Relaxed structures: TiNBr on HfSeS

In the stack, the two sheets are strained by up to about 3% to share a cell.

The stack (Br24Hf13N24S13Se13Ti24), relaxed in r2SCAN+rVV10:
111
Lattice="13.3604 0 0 6.6802 11.6414 0 0 0 25.8551" pbc="T T F"
Se 2.056 0.599 7.014
Se 11.82 1.494 7.014
Se 8.223 2.389 7.013
Se 4.626 3.285 7.013
Se 14.389 4.18 7.014
Se 10.793 5.076 7.014
Se 7.197 5.97 7.013
Se 16.958 6.866 7.012
Se 13.361 7.762 7.012
Se 9.765 8.658 7.014
Se 6.168 9.554 7.013
Se 15.931 10.45 7.012
Se 12.333 11.345 7.013
Hf 0.001 0 8.609
Hf 9.763 0.896 8.607
Hf 6.166 1.791 8.608
Hf 2.569 2.687 8.61
Hf 12.333 3.582 8.61
Hf 8.736 4.477 8.608
Hf 5.139 5.373 8.606
Hf 14.902 6.268 8.608
Hf 11.306 7.164 8.609
Hf 7.709 8.06 8.607
Hf 17.471 8.956 8.604
Hf 13.873 9.851 8.606
Hf 10.277 10.746 8.61
S 7.701 0.297 9.973
S 4.106 1.194 9.982
S 13.871 2.087 9.989
S 10.277 2.98 9.983
S 6.681 3.878 9.978
S 3.086 4.778 9.979
S 12.847 5.673 9.985
S 9.25 6.562 9.98
S 5.654 7.458 9.966
S 15.414 8.359 9.965
S 11.817 9.254 9.979
S 8.218 10.146 9.984
S 17.979 11.038 9.974
Br 1.982 0.173 13.36
Br 5.324 0.167 13.36
Br 8.668 0.169 13.368
Br 12.005 0.175 13.368
Br 11.999 4.049 13.361
Br 15.335 4.048 13.364
Br 5.314 4.05 13.362
Br 8.659 4.052 13.359
Br 5.317 7.936 13.374
Br 8.658 7.935 13.363
Br 12.001 7.927 13.364
Br 15.339 7.927 13.376
Ti 0.309 0.171 15.346
Ti 3.649 0.17 15.345
Ti 6.989 0.17 15.346
Ti 10.329 0.17 15.348
Ti 3.651 4.051 15.346
Ti 6.992 4.05 15.345
Ti 10.332 4.05 15.345
Ti 13.672 4.05 15.346
Ti 6.992 7.932 15.348
Ti 10.331 7.931 15.346
Ti 13.671 7.931 15.349
Ti 17.011 7.931 15.351
N 3.65 2.11 15.771
N 6.99 2.11 15.77
N 10.33 2.11 15.771
N 13.671 2.11 15.771
N 3.65 5.99 15.771
N 6.99 5.991 15.77
N 10.33 5.991 15.77
N 13.67 5.99 15.771
N 6.99 9.872 15.771
N 10.33 9.871 15.771
N 13.67 9.872 15.771
N 17.01 9.872 15.772
N 1.981 0.17 16.459
N 5.32 0.17 16.458
N 8.66 0.17 16.46
N 12.001 0.17 16.459
N 5.32 4.05 16.458
N 8.66 4.051 16.458
N 12 4.05 16.458
N 15.34 4.05 16.459
N 5.321 7.931 16.461
N 8.661 7.931 16.459
N 11.999 7.931 16.459
N 15.34 7.931 16.461
Ti 1.98 2.11 16.884
Ti 5.32 2.111 16.884
Ti 8.66 2.11 16.884
Ti 12 2.111 16.884
Ti 5.322 5.991 16.884
Ti 8.662 5.99 16.884
Ti 12.002 5.991 16.884
Ti 15.342 5.99 16.884
Ti 8.66 9.872 16.884
Ti 11.999 9.871 16.884
Ti 15.34 9.871 16.885
Ti 18.68 9.872 16.885
Br 3.651 2.111 18.865
Br 6.99 2.11 18.865
Br 10.331 2.111 18.865
Br 13.67 2.11 18.865
Br 3.65 5.991 18.865
Br 6.99 5.99 18.865
Br 10.33 5.991 18.865
Br 13.67 5.991 18.865
Br 6.99 9.871 18.865
Br 10.331 9.871 18.865
Br 13.67 9.871 18.865
Br 17.011 9.871 18.865
